Relaxed crystal structures

Ba5La3Se8 (R-3m), relaxed in r2SCAN:
{"group": "R-3m", "cell": {"a": 9.028, "c": 22.398}, "sites": [["Ba", "3a", 0, 0, 0], ["Ba", "3b", 0, 0, 0.5], ["Ba", "9d", 0.5, 0, 0.5], ["La", "9e", 0.5, 0, 0], ["Se", "6c", 0, 0, 0.2574], ["Se", "18h", 0.1608, 0.8392, 0.5891]]}

Ba5Y3S8 (R-3m), relaxed in r2SCAN:
{"group": "R-3m", "cell": {"a": 8.459, "c": 21.365}, "sites": [["Ba", "3a", 0, 0, 0], ["Ba", "3b", 0, 0, 0.5], ["Ba", "9d", 0.5, 0, 0.5], ["Y", "9e", 0.5, 0, 0], ["S", "6c", 0, 0, 0.2628], ["S", "18h", 0.156, 0.844, 0.5939]]}

Ca5La3Se8 (R-3m), relaxed in r2SCAN:
{"group": "R-3m", "cell": {"a": 8.459, "c": 20.888}, "sites": [["Ca", "3a", 0, 0, 0], ["Ca", "3b", 0, 0, 0.5], ["Ca", "9d", 0.5, 0, 0.5], ["La", "9e", 0.5, 0, 0], ["Se", "6c", 0, 0, 0.2458], ["Se", "18h", 0.1691, 0.8309, 0.581]]}

Ca5La3S8 (R-3m), relaxed in r2SCAN:
{"group": "R-3m", "cell": {"a": 8.138, "c": 20.105}, "sites": [["Ca", "3a", 0, 0, 0], ["Ca", "3b", 0, 0, 0.5], ["Ca", "9d", 0.5, 0, 0.5], ["La", "9e", 0.5, 0, 0], ["S", "6c", 0, 0, 0.2455], ["S", "18h", 0.1691, 0.8309, 0.581]]}

Ca5Y3Se8 (R-3m), relaxed in r2SCAN:
{"group": "R-3m", "cell": {"a": 8.25, "c": 20.361}, "sites": [["Ca", "3a", 0, 0, 0], ["Ca", "3b", 0, 0, 0.5], ["Ca", "9d", 0.5, 0, 0.5], ["Y", "9e", 0.5, 0, 0], ["Se", "6c", 0, 0, 0.2513], ["Se", "18h", 0.1654, 0.8346, 0.5846]]}

Ba5La3S8 (R-3m), relaxed in r2SCAN:
{"group": "R-3m", "cell": {"a": 8.717, "c": 21.637}, "sites": [["Ba", "3a", 0, 0, 0], ["Ba", "3b", 0, 0, 0.5], ["Ba", "9d", 0.5, 0, 0.5], ["La", "9e", 0.5, 0, 0], ["S", "6c", 0, 0, 0.2581], ["S", "18h", 0.1602, 0.8398, 0.5897]]}

Ba5Y3Se8 (R-3m), relaxed in r2SCAN:
{"group": "R-3m", "cell": {"a": 8.788, "c": 22.109}, "sites": [["Ba", "3a", 0, 0, 0], ["Ba", "3b", 0, 0, 0.5], ["Ba", "9d", 0.5, 0, 0.5], ["Y", "9e", 0.5, 0, 0], ["Se", "6c", 0, 0, 0.2621], ["Se", "18h", 0.1569, 0.8431, 0.593]]}
